Relaxed structures from a DFT study of a free-standing (110) film of 8 cation layers cut from polar orthorhombic (Pca21) Hf0.5Zr0.5O2; polar axis c, Hf and Zr in alternate planes, with 1 × (O replaced by NH) on each face per 37 Å² cell

They can include metastable forms, forms that only their symmetry keeps from distorting, and reference structures, such as a clean host or a free molecule. Many lattices were held, and may come from another functional. Learned potentials proposed many of the starting structures, and made any amorphous part.

A film (2 H, 8 Hf, 2 N, 30 O and 8 Zr atoms), relaxed in r2SCAN+rVV10:
50
Lattice="5.0607 0 0 0 7.2744 0 0 0 28.7" pbc="T T F"
H 4.328 5.298 6.978
N 0.038 5.282 7.638
O 2.868 0.895 7.822
O 2.486 5.351 8.054
Zr 1.245 3.614 8.225
O 0.398 1.72 8.346
Hf 1.319 7.011 8.293
O 3.065 3.266 9.147
Zr 3.749 1.406 9.58
Hf 3.794 5.217 9.597
O 5.052 6.894 9.918
O 0.526 4.078 9.998
O 2.503 6.97 10.03
O 5.049 1.796 11.406
O 3.071 4.631 11.441
O 2.51 1.889 11.535
Zr 1.226 0.077 11.718
Hf 1.265 3.537 11.865
O 0.563 5.5 12.305
O 3.099 7.038 12.74
Hf 3.782 1.707 13.221
Zr 3.773 5.223 13.356
O 5.046 3.369 13.544
O 0.536 0.634 13.632
O 2.517 3.49 13.635
O 3.066 1.154 15.064
O 5.047 5.573 15.062
O 2.516 5.693 15.152
Zr 1.243 3.839 15.34
Hf 1.252 0.081 15.475
O 0.568 2.025 15.954
O 3.094 3.563 16.39
Hf 3.794 5.525 16.831
Zr 3.756 1.71 16.979
O 5.039 7.174 17.161
O 0.541 4.432 17.256
O 2.518 7.266 17.292
O 5.032 2.094 18.666
O 3.056 4.984 18.698
O 2.522 2.169 18.78
Zr 1.219 0.383 19.118
Hf 1.264 3.847 19.097
O 0.535 5.798 19.55
O 2.932 0.068 20.348
Hf 3.849 2.054 20.405
Zr 3.775 5.448 20.472
O 5.018 3.712 20.641
O 0.34 0.897 20.874
N 2.571 3.781 21.065
H 1.797 3.767 21.722

A film (2 H, 8 Hf, 2 N, 30 O and 8 Zr atoms), relaxed in r2SCAN+rVV10:
50
Lattice="5.0607 0 0 0 7.2744 0 0 0 28.8" pbc="T T F"
H 4.325 5.291 7.024
N 0.038 5.275 7.681
O 2.866 0.889 7.865
O 2.486 5.344 8.102
Zr 1.243 3.607 8.27
Hf 1.318 7.004 8.336
O 0.397 1.713 8.39
O 3.063 3.259 9.193
Zr 3.748 1.4 9.622
Hf 3.792 5.209 9.646
O 0.523 4.07 10.043
O 5.05 6.887 9.96
O 2.501 6.966 10.075
O 5.043 1.789 11.448
O 3.066 4.627 11.488
O 2.503 1.882 11.58
Zr 1.221 0.07 11.759
Hf 1.261 3.533 11.912
O 0.554 5.494 12.347
O 3.084 7.029 12.799
Hf 3.774 1.704 13.263
Zr 3.772 5.215 13.41
O 5.044 3.358 13.589
O 0.524 0.626 13.672
O 2.514 3.486 13.681
O 3.057 1.161 15.111
O 5.057 5.551 15.105
O 2.524 5.68 15.218
Zr 1.236 3.824 15.396
Hf 1.253 0.068 15.497
O 0.556 2.005 16.004
O 3.084 3.55 16.445
Hf 3.801 5.494 16.902
Zr 3.755 1.714 17.025
O 5.026 7.163 17.171
O 2.501 0.013 17.325
O 0.518 4.357 17.307
O 3.018 5.074 18.75
O 5.015 2.035 18.798
O 2.497 2.168 18.827
Zr 1.197 0.339 19.06
Hf 1.296 3.859 19.207
O 0.459 5.762 19.445
O 2.711 0.063 20.354
Hf 3.819 2.099 20.478
Zr 3.851 5.56 20.54
O 5.05 3.702 20.756
O 2.615 3.865 20.932
N 5.042 0.532 21.125
H 0.764 0.53 21.776
